Relaxed point defects in InZr4N3 (P63/mmc)

Each is one defect in a periodic cell, named by the atoms that it adds and removes. Nearby atoms may have rearranged, and its site needn't be the most stable one. Unless it was free, the lattice is the bulk crystal's, which may come from another functional.

One interstitial F atom (FIn14N42Zr56), relaxed in PBEsol with the lattice free:
113
Lattice="6.4821 5.6137 0 1.6205 -8.4205 0 0 0 -25.4015" pbc="T T T"
Zr 1.622 -6.559 -24.075
Zr 3.245 -3.754 -24.079
Zr 6.485 -3.745 -24.079
Zr 1.623 -0.941 -24.075
Zr 4.858 -0.943 -24.079
Zr 3.24 1.864 -24.075
Zr 6.483 1.864 -24.092
N 1.621 -4.707 -22.808
N 4.864 -4.687 -22.795
N 3.24 -1.879 -22.795
N 6.484 -1.877 -22.795
N 1.622 0.928 -22.786
N 4.844 0.94 -22.808
N 6.502 3.745 -22.808
Zr 1.625 -2.848 -21.589
Zr 6.452 0.006 -21.589
Zr 4.89 2.819 -21.589
Zr 3.245 -5.624 -21.548
Zr 4.863 -2.814 -21.542
Zr 0.003 -0.003 -21.548
Zr 3.238 -0.008 -21.548
In 1.432 -6.446 -19.141
In 1.621 -1.162 -19.141
In 6.483 1.864 -19.05
In 3.432 1.973 -19.141
In 3.277 -3.805 -19.047
In 6.513 -3.692 -19.047
In 4.797 -0.946 -19.047
F 1.622 0.928 -17.656
Zr 3.242 -5.613 -16.538
Zr 1.626 -2.817 -16.545
Zr 4.863 -2.814 -16.538
Zr 3.249 -0.011 -16.538
Zr 6.479 -0.009 -16.545
Zr 4.863 2.804 -16.545
Zr 6.477 5.602 -16.538
N 1.632 -4.689 -15.303
N 4.851 -4.688 -15.301
N 3.246 -1.868 -15.301
N 6.491 -1.887 -15.301
N 4.855 0.921 -15.303
N 6.481 3.746 -15.303
N 1.622 0.928 -15.192
Zr 1.604 -6.548 -14.006
Zr 3.243 -3.749 -14.013
Zr 6.482 -3.749 -14.013
Zr 1.623 -0.962 -14.006
Zr 4.863 -0.944 -14.013
Zr 3.258 1.875 -14.006
Zr 6.483 1.864 -14.027
N 3.242 -5.619 -12.677
N 1.621 -2.816 -12.673
N 4.863 -2.814 -12.672
N 3.243 -0.008 -12.677
N 6.482 -0.006 -12.673
N 4.865 2.8 -12.673
N 6.482 5.606 -12.677
Zr 1.621 -4.683 -11.331
Zr 4.862 -4.684 -11.329
Zr 3.244 -1.878 -11.329
Zr 6.483 -1.88 -11.329
Zr 1.622 0.928 -11.336
Zr 4.865 0.927 -11.331
Zr 6.481 3.734 -11.331
N 1.621 -6.557 -10.051
N 6.482 -3.75 -10.051
N 3.243 -3.748 -10.051
N 1.622 -0.944 -10.051
N 4.864 -0.944 -10.051
N 3.242 1.865 -10.051
N 6.483 1.864 -10.05
Zr 3.241 -5.623 -8.82
Zr 1.622 -2.815 -8.818
Zr 4.863 -2.814 -8.818
Zr 0.004 -0.007 -8.82
Zr 3.241 -0.005 -8.82
Zr 6.483 -0.007 -8.818
Zr 4.863 2.8 -8.818
In 1.622 -4.686 -6.345
In 4.862 -4.686 -6.346
In 3.242 -1.878 -6.346
In 6.484 -1.878 -6.346
In 1.622 0.928 -6.344
In 4.862 0.929 -6.345
In 6.484 3.736 -6.345
Zr 3.242 -5.62 -3.87
Zr 1.623 -2.815 -3.872
Zr 4.863 -2.814 -3.874
Zr 3.243 -0.008 -3.87
Zr 6.482 -0.008 -3.872
Zr 4.863 2.801 -3.872
Zr 6.482 5.606 -3.87
N 1.622 -6.557 -2.639
N 6.482 -3.75 -2.638
N 3.242 -3.749 -2.638
N 1.622 -0.943 -2.639
N 4.864 -0.944 -2.638
N 3.242 1.864 -2.639
N 6.483 1.864 -2.639
Zr 1.622 -4.687 -1.36
Zr 4.863 -4.685 -1.358
Zr 3.242 -1.879 -1.358
Zr 6.483 -1.878 -1.358
Zr 1.622 0.928 -1.357
Zr 4.861 0.929 -1.36
Zr 6.484 3.736 -1.36
N 3.241 -5.622 -0.017
N 1.624 -2.814 -0.019
N 4.863 -2.814 -0.015
N 0.002 -0.008 -0.017
N 3.242 -0.006 -0.017
N 6.482 -0.009 -0.019
N 4.861 2.802 -0.019
